Relaxed surfaces of Sr3Ga2O6 (I4/mmm)

Miller indices refer to the conventional cell with roughly a = 3.9 Å, c = 20.1 Å. A slab's termination, or an adsorbate's site, needn't be the most stable one. Unless it was free, the lattice is the bulk crystal's, which may come from another functional.

A (001) slab (6 Ga, 18 O and 9 Sr atoms), relaxed in r2SCAN with the first 11 atoms held:
33
Lattice="3.8509 0 0 0 3.8509 0 0 0 43.4882" pbc="T T F"
O 1.925 1.925 17.784
Sr 0 0 18.081
Ga 1.925 1.925 19.65
O 1.925 0 20.04
O 0 1.925 20.04
Sr 0 0 21.744
O 1.925 0 23.449
O 0 1.925 23.449
Ga 1.925 1.925 23.838
Sr 0 0 25.408
O 1.925 1.925 25.704
O 0 0 7.7
Sr 1.925 1.925 8.011
Ga 0 0 9.552
O 1.925 0 9.952
O 0 1.925 9.952
Sr 1.925 1.925 11.66
O 1.925 0 13.364
O 0 1.925 13.364
Ga 0 0 13.753
Sr 1.925 1.925 15.323
O 0 0 15.619
O 0 0 27.869
Sr 1.925 1.925 28.165
Ga 0 0 29.735
O 1.925 0 30.124
O 0 1.925 30.124
Sr 1.925 1.925 31.828
O 1.925 0 33.536
O 0 1.925 33.536
Ga 0 0 33.937
Sr 1.925 1.925 35.477
O 0 0 35.788
